Relaxed point defects in Ba2WO5 (Pnma)

Each is one defect in a periodic cell, named by the atoms that it adds and removes. Nearby atoms may have rearranged, and its site needn't be the most stable one. Unless it was free, the lattice is the bulk crystal's, which may come from another functional.

O in place of one Ba atom (Ba31O81W16, charge +2), loosely relaxed in r2SCAN:
128
Lattice="-7.4207 -11.4725 0 7.4207 -11.4725 0 -7.4207 0 11.5354" pbc="T T T"
O -0.089 -11.542 0.116
Ba -2.475 -18.708 0.844
W 1.316 -18.666 0.762
W -6.143 -12.918 0.769
W 1.328 -7.222 0.767
O 2.524 -14.032 0.919
Ba -2.538 -12.915 0.906
Ba 4.971 -12.864 0.858
W 1.136 -12.792 0.907
O 5.371 -10.018 0.864
O -1.998 -15.648 0.976
O -2.094 -10.035 1.042
Ba -2.442 -7.132 0.985
O -2.096 -4.272 0.994
O 2.363 -17.254 1.384
O -5.058 -14.27 1.397
O -5.082 -11.518 1.36
O -5.024 -8.539 1.36
O 2.349 -8.53 1.438
O 2.339 -5.798 1.388
O 2.172 -11.505 1.663
O 0.138 -18.647 2.213
O -7.302 -12.889 2.228
O 0.105 -7.144 2.211
O 0.17 -13.156 2.373
Ba -7.301 -10.047 2.388
Ba 0.142 -4.32 2.427
Ba 0.143 -15.871 2.466
Ba 0.125 -9.921 2.505
Ba -3.546 -15.827 3.246
Ba -3.502 -10.058 3.243
Ba 3.86 -10.062 3.233
Ba -3.555 -4.259 3.27
O -3.453 -18.661 3.461
O 3.937 -12.989 3.497
O -3.589 -12.791 3.618
O -3.627 -7.372 3.702
O -1.257 -20.029 4.43
O -1.289 -17.276 4.437
O -1.322 -14.328 4.37
O -1.328 -11.556 4.424
O -8.718 -11.546 4.423
O -1.354 -5.788 4.363
O -1.343 -8.548 4.498
O -1.287 -2.829 4.468
O -5.744 -15.77 4.701
Ba -6.161 -13.017 4.745
O -5.826 -10.051 4.672
O 1.67 -10.038 4.722
Ba 1.37 -7.174 4.717
O -5.743 -4.328 4.728
Ba 1.365 -12.897 4.8
Ba -6.172 -7.108 4.791
W -2.363 -18.674 4.973
W -2.348 -12.987 4.992
W -2.372 -1.438 4.993
W -2.367 -7.111 5.051
O -3.673 -20.092 5.716
O -3.714 -17.234 5.721
O -3.696 -0.03 5.727
O -3.669 -14.346 5.75
O -3.695 -5.787 5.791
O -3.689 -2.906 5.775
O -3.695 -11.392 6.003
O -3.666 -8.826 6.149
W -5.101 -10.081 6.323
W -4.998 -21.508 6.506
W -5.026 -15.826 6.5
W -5.021 -4.298 6.542
Ba -1.17 -10.065 6.704
Ba -8.762 -10.043 6.736
O -1.632 -18.654 6.783
Ba -1.281 -15.834 6.75
Ba -8.736 -15.75 6.779
O -9.057 -12.908 6.807
O -1.614 -12.924 6.766
O -1.651 -7.162 6.813
O -6.118 -17.178 7.048
O -6.059 -20.124 7.061
O -6.069 -14.428 7.084
O -6.04 -11.444 7.148
O 1.354 -11.409 7.088
O -6.074 -8.743 7.14
O -6.098 -5.684 7.092
O -6.101 -2.93 7.088
O -3.885 -15.823 7.977
O -11.267 -10.042 7.973
O -3.903 -4.322 8.026
Ba -3.844 -18.658 8.221
Ba -3.805 -13.045 8.181
Ba -11.272 -12.906 8.251
Ba -3.897 -7.195 8.324
Ba -7.517 -18.637 9.015
Ba -0.096 -12.953 9.037
Ba -7.569 -12.846 9.023
Ba -7.526 -7.231 9.059
O -7.555 -15.766 9.25
O -4.499 -10.353 9.206
O -7.676 -10.105 9.295
O 0.009 -10.006 9.281
O -7.592 -4.294 9.271
O -2.24 -11.421 9.921
O -2.236 -8.64 9.967
O -9.738 -14.372 10.124
O -9.801 -17.122 10.163
O -2.391 -14.404 10.154
O -9.834 -11.388 10.231
O -5.215 -10.708 10.203
O -9.851 -8.641 10.192
O -9.829 -5.689 10.153
O -5.157 -12.076 10.436
O -5.321 -18.606 10.526
O -12.727 -12.916 10.538
Ba -5.008 -15.845 10.562
Ba -12.397 -10.051 10.571
W -1.278 -10.041 10.635
O -5.377 -7.039 10.556
Ba -5.024 -4.3 10.601
W -8.703 -15.778 10.715
W -8.748 -4.339 10.74
W -8.767 -9.979 10.78
O -7.266 -14.217 11.384
O -7.391 -20.027 11.507
O -7.412 -17.15 11.513
O 0.007 -11.465 11.486
O -7.492 -8.572 11.526
O -7.476 -5.684 11.524
O -7.416 -2.83 11.515

O in place of one Ba atom (Ba31O81W16, charge -2), loosely relaxed in r2SCAN:
128
Lattice="-7.4207 -11.4725 0 7.4207 -11.4725 0 -7.4207 0 11.5354" pbc="T T T"
O 0.022 -14.319 0.007
O 0.013 -11.464 0.028
O 0.017 -8.619 0.026
O 0.027 -5.761 0.015
W 1.344 -18.688 0.758
W -6.055 -12.897 0.765
W 1.351 -12.894 0.775
W 1.349 -7.175 0.775
Ba -2.291 -18.701 1.029
O -2.047 -15.765 1.048
Ba -2.361 -12.92 0.99
Ba 5.107 -12.832 1.044
O 5.344 -10 0.971
Ba -2.384 -7.149 0.981
O -2.046 -4.308 1.035
O -2.056 -10.038 1.061
O 2.405 -17.258 1.295
O -4.968 -14.293 1.27
O -4.94 -11.573 1.287
O 2.425 -11.521 1.339
O -4.912 -8.501 1.278
O 2.426 -8.55 1.339
O 2.42 -5.799 1.348
O 2.414 -14.274 1.353
O -1.377 -22.13 2.118
O 0.201 -18.533 2.199
O -7.193 -13.073 2.192
O 0.219 -12.891 2.266
O 0.22 -7.189 2.268
Ba 0.183 -15.777 2.457
Ba 0.183 -10.034 2.494
Ba 0.171 -4.323 2.467
Ba -3.733 -10.035 3.231
Ba -3.549 -15.77 3.289
Ba -3.553 -4.305 3.288
Ba 3.978 -9.986 3.359
O -3.499 -18.637 3.541
O -3.585 -12.897 3.515
O -3.563 -7.168 3.511
O 3.898 -12.887 3.572
O -1.366 -14.266 4.387
O -1.35 -11.521 4.39
O -1.338 -8.553 4.407
O -1.349 -5.809 4.405
O -1.315 -17.247 4.466
O -1.335 -2.818 4.458
O -1.312 -19.972 4.62
O -5.779 -15.774 4.704
Ba -6.237 -12.754 4.707
O -8.715 -11.572 4.672
Ba -6.227 -7.31 4.709
O -5.78 -4.306 4.702
Ba 1.303 -12.905 4.81
O 1.638 -10.057 4.772
O -5.77 -10.035 4.843
Ba 1.305 -7.164 4.81
W -2.431 -12.88 4.982
W -2.426 -7.195 4.989
W -2.413 -18.602 5.064
W -2.417 -1.454 5.073
O -3.739 -20.054 5.822
O -3.738 -17.189 5.78
O -3.725 -14.345 5.765
O -11.152 -11.481 5.847
O -3.704 -11.481 5.79
O -3.71 -8.58 5.777
O -3.714 -5.724 5.766
O -3.752 -2.888 5.792
W -5.064 -15.713 6.505
W -5.058 -4.352 6.503
W -5.057 -21.507 6.558
W -5.05 -10.036 6.58
Ba -8.749 -15.789 6.734
Ba -1.319 -15.755 6.731
Ba -1.333 -10.042 6.698
O -1.643 -12.918 6.768
Ba -8.793 -10.026 6.821
O -1.649 -7.164 6.785
O -1.696 -18.557 6.889
O -9.128 -13.011 6.905
O -6.15 -14.347 7.046
O -6.14 -5.728 7.043
O -6.139 -20.122 7.1
O -6.137 -17.108 7.077
O 1.286 -11.413 7.13
O -6.147 -2.969 7.075
O -6.076 -11.419 7.199
O -6.086 -8.653 7.188
O -3.955 -15.74 8.019
O -3.829 -10.011 8.017
O -3.961 -4.34 8.028
O -11.357 -10.019 8.062
Ba -3.858 -12.896 8.238
Ba -3.863 -7.173 8.237
Ba -3.904 -18.599 8.258
Ba -11.322 -12.943 8.262
Ba -7.564 -18.602 9.043
Ba -0.14 -12.966 9.023
Ba -7.582 -12.915 9.085
Ba -7.583 -7.158 9.084
O -0.108 -9.967 9.183
O -7.625 -15.725 9.265
O -7.587 -10.04 9.311
O -7.605 -4.362 9.267
O -2.266 -11.415 10.086
O -9.809 -17.164 10.205
O -9.821 -14.407 10.231
O -2.373 -14.4 10.169
O -9.796 -11.41 10.221
O -9.795 -8.665 10.22
O -9.805 -5.675 10.22
O -2.355 -8.725 10.287
O -5.357 -18.565 10.475
O -12.798 -12.936 10.472
O -5.336 -12.884 10.51
O -5.341 -7.193 10.507
Ba -4.993 -15.769 10.591
Ba -12.377 -10.038 10.597
Ba -4.94 -10.036 10.583
Ba -4.993 -4.322 10.573
W -1.145 -10.076 10.686
W -8.723 -15.795 10.783
W -8.707 -10.037 10.803
W -8.721 -4.281 10.775
O 0.039 -11.465 11.444
O -7.345 -20.038 11.455
O -7.424 -17.163 11.494
O -7.403 -2.91 11.479

O in place of one Ba atom (Ba31O81W16, charge -4), loosely relaxed in r2SCAN:
128
Lattice="-7.4207 -11.4725 0 7.4207 -11.4725 0 -7.4207 0 11.5354" pbc="T T T"
O 0.063 -20.065 0.034
O -0.056 -14.384 0.018
O 0.017 -2.825 0.03
O -7.376 -11.46 0.065
O -0.114 -5.681 0.098
W 1.296 -18.621 0.801
W -6.133 -12.919 0.827
W 1.334 -12.808 0.764
W 1.299 -7.241 0.793
Ba -2.441 -18.671 0.916
Ba -2.399 -12.92 0.927
Ba 4.987 -12.882 0.887
O -2.099 -15.836 1.019
O 5.421 -10.017 0.996
Ba -2.425 -7.189 1.026
O -2.129 -4.199 1.031
O -2.095 -10.042 1.11
O 2.357 -17.238 1.41
O -5.069 -14.307 1.405
O 2.329 -14.249 1.387
O 2.386 -11.503 1.395
O 2.359 -8.553 1.399
O -5.039 -11.561 1.474
O -5.062 -8.506 1.475
O 2.256 -5.805 1.482
O 0.083 -18.592 2.223
O 0.147 -12.887 2.227
O -7.277 -12.911 2.304
O 0.087 -7.239 2.253
Ba 0.104 -15.69 2.496
Ba -7.243 -10.03 2.54
Ba 0.136 -10.05 2.464
Ba 0.098 -4.321 2.506
Ba 3.84 -10.032 3.247
Ba -3.606 -15.842 3.268
O -3.124 -13.246 3.341
Ba -3.56 -4.292 3.284
O -3.576 -18.713 3.495
O 3.892 -12.889 3.477
Ba -3.544 -10.174 3.462
O -3.522 -7.06 3.528
O -1.382 -20.024 4.363
O -1.387 -17.267 4.417
O -8.771 -11.539 4.404
O -1.374 -2.837 4.419
O -1.302 -11.548 4.522
O -1.504 -8.626 4.508
O -1.304 -5.834 4.476
O -1.065 -14.411 4.608
Ba -6.135 -7.1 4.667
O -5.839 -15.729 4.782
Ba 1.285 -12.935 4.817
O -5.651 -10.094 4.845
O 1.59 -10.051 4.753
Ba 1.242 -7.145 4.818
O -5.732 -4.291 4.766
Ba -6.27 -12.845 4.907
W -2.438 -18.642 4.99
W -2.296 -13.025 5.012
W -2.444 -1.453 4.992
W -2.48 -7.169 5.081
O -3.85 -12.228 5.556
O -3.703 -20.193 5.747
O -3.851 -17.406 5.736
O -3.507 -14.757 5.733
O 3.711 -11.471 5.756
O -3.574 -5.504 5.808
O -3.737 -2.747 5.786
O -3.968 -8.139 5.897
W -4.977 -21.511 6.527
W -4.95 -15.774 6.545
O -6.717 -8.535 6.599
W -4.983 -4.31 6.568
Ba -8.63 -15.778 6.713
Ba -8.809 -10.048 6.661
O -1.745 -18.634 6.784
Ba -1.244 -15.829 6.812
O -9.01 -12.905 6.773
Ba -1.036 -10.059 6.753
W -5.273 -9.776 6.822
O -1.585 -7.177 6.825
O -1.609 -12.984 6.861
O -6.053 -20.126 7.115
O -6.122 -17.132 7.102
O 1.363 -11.436 7.106
O -6.012 -5.703 7.129
O -6.084 -2.93 7.135
O -5.928 -14.333 7.153
O -6.147 -11.342 7.209
O -3.532 -10.294 7.165
O -3.88 -15.932 8.064
O -11.32 -10.065 8.053
O -3.876 -4.206 8.071
Ba -3.851 -18.661 8.285
Ba -11.255 -12.898 8.281
Ba -3.859 -12.689 8.262
Ba -3.724 -7.096 8.415
O -5.286 -9.05 8.517
Ba -7.361 -7.422 8.945
Ba -7.488 -18.607 9.073
Ba -0.109 -12.953 9.09
Ba -7.526 -12.802 9.077
O -7.893 -10.082 9.201
O -7.593 -15.766 9.262
O -7.556 -4.316 9.34
O 0.004 -10.047 9.355
O -2.239 -11.413 10.1
O -2.204 -8.624 10.098
O -9.769 -17.154 10.225
O -9.81 -14.401 10.179
O -2.348 -14.406 10.173
O -9.855 -5.687 10.225
O -9.92 -11.393 10.302
O -9.918 -8.659 10.311
O -5.374 -13.033 10.546
O -5.299 -18.64 10.578
Ba -4.966 -15.741 10.612
O -12.726 -12.89 10.585
O -5.385 -6.929 10.623
Ba -12.392 -10.05 10.689
Ba -4.996 -4.286 10.668
W -8.694 -15.737 10.774
W -8.778 -10.019 10.801
W -1.25 -10.028 10.75
W -8.731 -4.37 10.785
O -7.379 -17.202 11.507
O -7.474 -11.505 11.519
O -7.479 -8.578 11.499

O in place of one Ba atom (Ba31O81W16, charge +1, atomic moments summing to 0.9 μB), loosely relaxed in r2SCAN:
128
Lattice="-7.4207 -11.4725 0 7.4207 -11.4725 0 -7.4207 0 11.5354" pbc="T T T"
O -0.077 -11.536 0.081
Ba -2.465 -18.717 0.819
W 1.303 -18.672 0.763
W -6.158 -12.908 0.767
Ba 4.894 -12.86 0.812
O 5.373 -10.027 0.846
W 1.321 -7.223 0.764
Ba -2.55 -12.909 0.893
W 1.127 -12.815 0.907
O -2.015 -15.647 0.961
O -2.09 -10.036 1.047
Ba -2.437 -7.132 0.977
O -2.118 -4.246 0.979
O 2.426 -14.143 1.133
O 2.364 -17.266 1.39
O -5.077 -14.267 1.414
O -5.078 -11.528 1.383
O -5.034 -8.544 1.365
O 2.349 -8.529 1.436
O 2.332 -5.796 1.392
O 2.162 -11.543 1.702
O 0.134 -18.625 2.22
O -7.328 -12.883 2.217
O 0.108 -7.141 2.215
O 0.063 -13.091 2.341
Ba 0.153 -15.84 2.444
Ba -7.307 -10.05 2.374
Ba 0.128 -4.318 2.415
Ba 0.123 -9.935 2.484
Ba -3.538 -15.822 3.238
Ba -3.488 -10.062 3.236
Ba 3.876 -10.064 3.226
Ba -3.552 -4.247 3.259
O -3.44 -18.654 3.454
O 3.973 -12.971 3.496
O -3.568 -12.789 3.627
O -3.611 -7.371 3.695
O -1.249 -20.019 4.431
O -1.284 -17.266 4.443
O -1.299 -14.322 4.392
O -8.686 -11.545 4.441
O -1.348 -5.782 4.378
O -1.319 -11.549 4.457
O -1.324 -8.539 4.505
O -1.267 -2.826 4.486
O -5.812 -10.022 4.633
O -5.735 -15.764 4.683
Ba -6.147 -13.012 4.723
O 1.684 -10.031 4.698
Ba 1.372 -7.173 4.703
O -5.737 -4.323 4.711
Ba 1.381 -12.888 4.752
Ba -6.162 -7.097 4.771
W -2.357 -18.666 4.973
W -2.336 -12.986 5.009
W -2.349 -1.432 5.003
W -2.362 -7.112 5.055
O -3.672 -20.087 5.709
O -3.715 -17.231 5.718
O -3.685 -0.021 5.722
O -3.662 -14.344 5.753
O -3.698 -5.785 5.788
O -3.685 -2.903 5.767
O -3.695 -11.376 6.016
O -3.658 -8.811 6.12
W -5.111 -10.073 6.293
W -4.996 -21.506 6.49
W -5.032 -15.819 6.492
W -5.023 -4.29 6.53
Ba -1.17 -10.061 6.715
Ba -8.764 -10.037 6.729
O -1.637 -18.649 6.788
Ba -1.29 -15.827 6.759
Ba -8.738 -15.742 6.798
O -9.06 -12.905 6.821
O -1.623 -12.92 6.788
O -1.655 -7.157 6.823
O -6.064 -20.122 7.036
O -6.129 -17.174 7.024
O -6.078 -14.421 7.058
O -6.082 -11.426 7.072
O 1.351 -11.41 7.052
O -6.055 -8.729 7.127
O -6.111 -5.672 7.074
O -6.104 -2.916 7.058
O -3.906 -15.825 7.978
O -11.283 -10.035 7.971
O -3.92 -4.319 8.025
Ba -3.847 -18.654 8.227
Ba -3.831 -13.025 8.2
Ba -11.266 -12.899 8.25
Ba -3.901 -7.196 8.32
Ba -7.507 -18.638 9.022
Ba -0.08 -12.954 9.035
Ba -7.524 -12.811 9.051
Ba -7.519 -7.238 9.055
O -7.534 -15.767 9.248
O -4.591 -10.453 9.319
O -7.739 -10.059 9.256
O 0.03 -9.993 9.269
O -7.587 -4.281 9.258
O -2.188 -11.448 9.902
O -2.226 -8.655 9.945
O -9.783 -17.121 10.144
O -9.726 -14.369 10.099
O -2.392 -14.411 10.14
O -9.816 -5.692 10.139
O -9.847 -11.389 10.233
O -9.882 -8.636 10.223
O -5.18 -10.854 10.385
O -5.311 -18.578 10.533
O -12.707 -12.919 10.547
Ba -4.996 -15.824 10.598
O -5.127 -12.336 10.555
Ba -12.396 -10.055 10.583
W -1.267 -10.064 10.614
O -5.371 -7.023 10.559
Ba -5.018 -4.294 10.613
W -8.69 -15.768 10.708
W -8.734 -4.341 10.736
W -8.773 -9.979 10.764
O -7.279 -14.239 11.392
O -7.378 -22.92 11.481
O -7.387 -20.012 11.504
O -7.411 -17.144 11.516
O -7.495 -8.556 11.518
O -7.482 -5.672 11.524
O -7.412 -2.829 11.503

O in place of one Ba atom (Ba31O81W16, charge -1, atomic moments summing to 0.8 μB), loosely relaxed in r2SCAN:
128
Lattice="-7.4207 -11.4725 0 7.4207 -11.4725 0 -7.4207 0 11.5354" pbc="T T T"
O 0.017 -14.335 0.015
O 0.027 -11.465 0.031
O 0.025 -8.61 0.03
O 0.013 -5.742 0.01
W 1.361 -18.656 0.761
W -6.065 -12.903 0.764
W 1.369 -12.89 0.764
W 1.365 -7.187 0.764
Ba -2.341 -18.6 1.03
Ba -2.346 -12.917 1.008
Ba 5.082 -12.943 1.021
Ba -2.349 -7.158 1.006
O -2.052 -4.297 1.047
O -2.049 -15.774 1.052
O -2.05 -10.039 1.05
O 5.49 -9.936 1.204
O 2.407 -17.252 1.303
O -4.997 -14.295 1.288
O 2.44 -14.274 1.326
O -4.95 -11.576 1.279
O 2.463 -11.527 1.318
O 2.455 -8.551 1.318
O -4.921 -8.495 1.267
O 2.434 -5.799 1.318
O -1.166 -21.94 2.166
O 0.184 -18.593 2.17
O -7.232 -13.015 2.175
O 0.255 -12.899 2.266
O 0.251 -7.175 2.264
Ba 0.175 -15.766 2.463
Ba 0.176 -10.036 2.489
Ba 0.172 -4.323 2.468
Ba -3.746 -10.037 3.222
Ba -3.576 -15.772 3.292
Ba -3.571 -4.303 3.298
Ba 3.931 -10.026 3.411
O -3.608 -12.926 3.507
O -3.611 -7.148 3.507
O -3.558 -18.656 3.551
O 3.908 -12.865 3.551
O -1.372 -11.536 4.332
O -1.376 -8.541 4.331
O -1.34 -17.261 4.418
O -1.373 -14.276 4.37
O -1.371 -5.802 4.371
O -1.337 -2.822 4.441
O -1.355 -19.988 4.557
O -5.795 -15.771 4.732
Ba -6.224 -12.768 4.72
O -8.723 -11.58 4.651
Ba -6.235 -7.312 4.719
O -5.798 -4.32 4.726
Ba 1.299 -12.912 4.837
O 1.611 -10.045 4.791
Ba 1.284 -7.163 4.842
O -5.786 -10.036 4.862
W -2.43 -18.61 5.041
W -2.44 -12.888 4.963
W -2.445 -7.187 4.963
W -2.416 -1.465 5.065
O -3.748 -20.071 5.824
O -3.732 -17.19 5.781
O -3.722 -14.348 5.767
O -11.159 -11.479 5.834
O -3.708 -11.488 5.762
O -3.711 -8.584 5.76
O -3.718 -5.728 5.771
O -3.753 -2.887 5.768
W -5.052 -15.71 6.524
W -5.055 -4.363 6.519
W -5.045 -21.51 6.581
W -5.03 -10.038 6.584
Ba -1.314 -10.038 6.598
Ba -8.741 -15.788 6.718
Ba -1.318 -15.766 6.707
O -1.633 -12.907 6.742
O -1.63 -7.175 6.742
O -1.679 -18.591 6.847
Ba -8.762 -10.03 6.791
O -9.12 -13 6.887
O -6.119 -17.106 7.107
O -6.129 -14.345 7.079
O -6.129 -5.732 7.077
O -6.131 -2.972 7.099
O -6.12 -20.131 7.152
O -6.053 -11.418 7.215
O 1.303 -11.42 7.153
O -6.054 -8.657 7.212
O -3.924 -15.742 8.021
O -3.78 -10.034 8.002
O -3.928 -4.329 8.018
O -11.334 -10.033 8.068
Ba -3.836 -12.892 8.248
Ba -3.836 -7.181 8.245
Ba -3.883 -18.601 8.26
Ba -11.311 -12.946 8.264
Ba -7.576 -18.578 9.031
Ba -0.163 -12.969 9.027
Ba -7.582 -12.912 9.077
O -0.276 -10.037 9.078
Ba -7.581 -7.165 9.075
O -7.625 -15.731 9.267
O -7.58 -10.039 9.309
O -7.629 -4.35 9.257
O -9.808 -17.146 10.196
O -9.822 -14.395 10.239
O -2.384 -14.401 10.194
O -9.787 -11.414 10.224
O -9.786 -8.664 10.223
O -9.821 -5.682 10.233
O -2.391 -11.36 10.384
O -2.38 -8.702 10.392
O -5.385 -18.612 10.469
O -12.819 -12.922 10.47
O -5.348 -12.904 10.495
Ba -4.946 -10.037 10.546
O -5.352 -7.177 10.492
Ba -5.001 -15.766 10.563
Ba -12.347 -10.042 10.603
Ba -5.002 -4.316 10.559
W -1.108 -10.037 10.672
W -8.724 -15.777 10.781
W -8.702 -10.04 10.794
W -8.723 -4.301 10.777
O -7.35 -20.115 11.413
O 0.032 -11.436 11.424
O -7.421 -17.183 11.495
O -7.415 -2.9 11.483

O in place of one Ba atom (Ba31O81W16, charge -3, atomic moments summing to 0.9 μB), loosely relaxed in r2SCAN:
128
Lattice="-7.4207 -11.4725 0 7.4207 -11.4725 0 -7.4207 0 11.5354" pbc="T T T"
O 0.073 -20.076 0.039
O 0.027 -17.22 0.01
O -0.066 -14.395 0.025
O -0.086 -5.681 0.042
O 0.009 -2.84 0.02
O -7.357 -11.463 0.062
W 1.299 -18.639 0.803
W -6.115 -12.909 0.802
W 1.322 -12.834 0.784
W 1.312 -7.233 0.783
Ba -2.435 -18.662 0.946
Ba 4.999 -12.894 0.92
O -2.105 -15.835 1.04
Ba -2.418 -12.915 0.996
O 5.43 -10.024 1.023
Ba -2.414 -7.169 0.973
O -2.123 -4.23 1.024
O -2.072 -10.038 1.095
O 2.368 -17.26 1.42
O -5.046 -14.299 1.386
O 2.309 -14.277 1.42
O -5.01 -11.558 1.414
O 2.367 -11.535 1.448
O -5.037 -8.523 1.442
O 2.36 -8.537 1.439
O 2.281 -5.799 1.459
O 0.114 -12.926 2.232
O 0.085 -7.19 2.224
O 0.123 -18.628 2.257
O -7.25 -12.919 2.289
Ba 0.123 -15.735 2.486
Ba -7.232 -10.048 2.537
Ba 0.164 -10.037 2.451
Ba 0.128 -4.315 2.478
Ba -3.562 -15.778 3.317
Ba 3.869 -10.042 3.27
Ba -3.553 -4.293 3.287
Ba -3.535 -10.035 3.356
O -3.542 -18.654 3.529
O -3.447 -13.041 3.501
O 3.909 -12.932 3.507
O -3.48 -7.13 3.527
O -1.364 -20.022 4.391
O -1.311 -17.267 4.448
O -8.751 -11.559 4.42
O -1.286 -14.312 4.518
O -1.264 -11.559 4.45
O -1.364 -8.574 4.476
O -1.28 -5.813 4.48
O -1.321 -2.838 4.454
O -5.698 -10.147 4.734
O 1.641 -10.05 4.717
Ba -6.051 -7.13 4.684
O -5.748 -4.304 4.75
O -5.79 -15.785 4.754
Ba -6.056 -12.866 4.821
Ba 1.288 -12.929 4.78
Ba 1.317 -7.15 4.773
W -2.394 -18.63 5.009
W -2.385 -12.886 5.045
W -2.403 -1.464 5.009
W -2.392 -7.161 5.052
O -3.7 -11.578 5.669
O -3.718 -20.124 5.771
O -3.727 -17.25 5.766
O -3.72 -14.407 5.808
O 3.699 -11.491 5.756
O -3.822 -8.497 5.801
O -3.659 -5.692 5.791
O -3.709 -2.855 5.782
W -5.02 -21.516 6.516
W -5.026 -15.747 6.559
W -5.041 -9.964 6.64
O -6.576 -8.745 6.556
W -5.016 -4.328 6.559
Ba -8.806 -10.079 6.677
O -1.696 -18.654 6.81
Ba -8.693 -15.771 6.765
Ba -1.33 -15.775 6.786
O -1.65 -12.952 6.847
O -9.066 -12.914 6.813
Ba -1.199 -10.051 6.756
O -1.611 -7.192 6.825
O -6.103 -20.14 7.083
O -6.114 -17.158 7.086
O -6.126 -14.402 7.134
O -6.007 -11.451 7.136
O 1.306 -11.428 7.067
O -6.071 -5.717 7.103
O -6.099 -2.945 7.108
O -3.56 -10.226 7.788
O -11.351 -10.073 8.035
O -3.895 -4.278 8.046
O -3.921 -15.849 8.052
O -5.47 -8.982 8.245
Ba -3.866 -18.643 8.262
Ba -11.285 -12.907 8.264
Ba -3.858 -12.75 8.36
Ba -3.721 -7.169 8.399
Ba -7.454 -7.349 9.007
Ba -7.503 -18.622 9.09
Ba -0.125 -12.931 9.089
Ba -7.521 -12.822 9.073
O -7.863 -10.11 9.201
O -7.604 -15.806 9.284
O -7.585 -4.282 9.292
O -0.032 -10.05 9.35
O -2.215 -8.621 10.142
O -9.787 -17.159 10.238
O -9.825 -14.404 10.19
O -2.364 -14.396 10.193
O -2.232 -11.445 10.158
O -9.843 -5.674 10.189
O -9.916 -11.417 10.317
O -9.889 -8.673 10.275
O -12.745 -12.916 10.55
O -5.301 -18.629 10.568
Ba -4.965 -15.759 10.643
O -5.381 -13.061 10.574
Ba -12.395 -10.044 10.65
O -5.373 -6.971 10.598
Ba -4.991 -4.306 10.654
W -8.713 -15.738 10.786
W -8.771 -10.045 10.794
W -1.265 -10.036 10.769
W -8.721 -4.351 10.768
O -7.468 -11.516 11.53
O -7.463 -8.581 11.496

O in place of one W atom (Ba32O81W15, charge -2), loosely relaxed in r2SCAN:
128
Lattice="-7.4207 -11.4725 0 7.4207 -11.4725 0 -7.4207 0 11.5354" pbc="T T T"
O -0.005 -14.344 0.014
O -0.034 -11.491 0.041
O -0.03 -8.597 0.037
O -0.004 -5.74 0.014
W 1.309 -18.649 0.737
W -6.112 -12.908 0.737
W 1.292 -12.944 0.801
W 1.294 -7.141 0.797
Ba -2.453 -18.674 0.921
Ba 4.971 -12.886 0.92
O 5.205 -10.044 0.867
O -2.056 -15.795 1.041
Ba -2.416 -12.919 0.999
Ba -2.414 -7.166 0.995
O -2.056 -4.29 1.04
O -2.08 -10.042 1.087
O 2.379 -17.277 1.31
O -5.042 -14.28 1.313
O 2.391 -14.308 1.346
O -5.044 -11.533 1.285
O -5.044 -8.552 1.283
O 2.394 -5.778 1.342
O 2.355 -11.556 1.388
O 2.359 -8.528 1.383
O 0.154 -18.665 2.195
O -7.268 -12.892 2.195
O 0.167 -12.949 2.277
O 0.171 -7.138 2.275
Ba -7.383 -10.043 2.378
Ba 0.158 -15.842 2.536
Ba 0.14 -10.041 2.515
Ba 0.157 -4.242 2.535
Ba -3.546 -15.768 3.313
Ba 3.857 -10.042 3.31
Ba -3.545 -4.313 3.309
Ba -3.623 -10.038 3.429
O -3.515 -18.654 3.498
O -3.437 -12.96 3.481
O 3.907 -12.9 3.497
O -3.435 -7.116 3.478
O -5.897 -10.043 4.313
O -1.36 -20.053 4.41
O -1.287 -17.309 4.413
O -1.29 -14.38 4.42
O -8.782 -11.502 4.412
O -1.285 -5.703 4.419
O -1.286 -2.774 4.417
O -1.194 -11.561 4.46
O -1.196 -8.521 4.458
O 1.653 -10.037 4.74
O -5.758 -15.835 4.755
Ba 1.311 -12.949 4.838
Ba 1.311 -7.136 4.84
O -5.757 -4.247 4.755
Ba -6.035 -12.58 4.855
Ba -6.043 -7.505 4.858
W -2.394 -18.644 4.997
W -2.324 -12.906 4.997
W -2.323 -7.175 4.994
W -2.393 -1.44 4.997
O -3.672 -14.458 5.74
O -3.667 -5.618 5.739
O -3.716 -20.091 5.77
O -3.665 -17.266 5.781
O -3.55 -11.715 5.797
O 3.7 -11.462 5.768
O -3.555 -8.362 5.792
O -3.667 -2.814 5.783
W -5.023 -21.513 6.531
W -4.996 -15.696 6.525
W -4.994 -4.383 6.525
Ba -1.248 -15.812 6.7
Ba -8.672 -15.745 6.701
Ba -8.725 -10.041 6.71
Ba -1.409 -10.039 6.725
O -1.538 -13.065 6.788
O -9.02 -12.844 6.798
O -9.017 -7.236 6.796
O -1.538 -7.02 6.786
O -6.095 -20.134 7.116
O -6.054 -17.102 7.136
O -6.053 -14.309 7.108
O 1.321 -11.418 7.114
O -5.29 -10.044 7.13
O -6.05 -5.771 7.108
O -6.053 -2.977 7.136
O -6.095 -11.247 7.329
O -6.116 -8.82 7.335
O -3.868 -15.783 8.023
O -11.303 -10.043 8.018
O -3.868 -4.298 8.025
O -4.238 -10.038 8.142
Ba -3.857 -18.615 8.212
Ba -11.28 -12.939 8.213
Ba -3.847 -12.877 8.198
Ba -3.845 -7.209 8.195
Ba -7.565 -18.618 9.013
Ba -0.142 -12.937 9.014
Ba -7.599 -12.894 9.12
Ba -7.604 -7.194 9.121
O -0.188 -10.042 9.195
O -7.615 -15.738 9.289
O -7.613 -4.347 9.289
O -7.66 -10.052 9.359
O -2.399 -11.415 10.031
O -2.399 -8.67 10.032
O -9.828 -17.152 10.199
O -9.82 -14.399 10.226
O -2.405 -14.404 10.196
O -9.87 -11.42 10.249
O -9.865 -8.665 10.245
O -9.822 -5.684 10.225
O -5.381 -18.641 10.47
Ba -5.023 -15.769 10.539
O -12.801 -12.915 10.472
O -5.363 -12.907 10.534
Ba -12.467 -10.043 10.516
O -5.362 -7.177 10.529
Ba -5.02 -4.312 10.538
Ba -5.111 -10.045 10.682
W -1.338 -10.042 10.668
W -8.743 -15.79 10.78
W -8.8 -10.043 10.823
W -8.743 -4.295 10.779
O -7.476 -20.084 11.462
O -7.429 -17.202 11.505
O -0.055 -11.472 11.462
O -7.428 -2.881 11.504
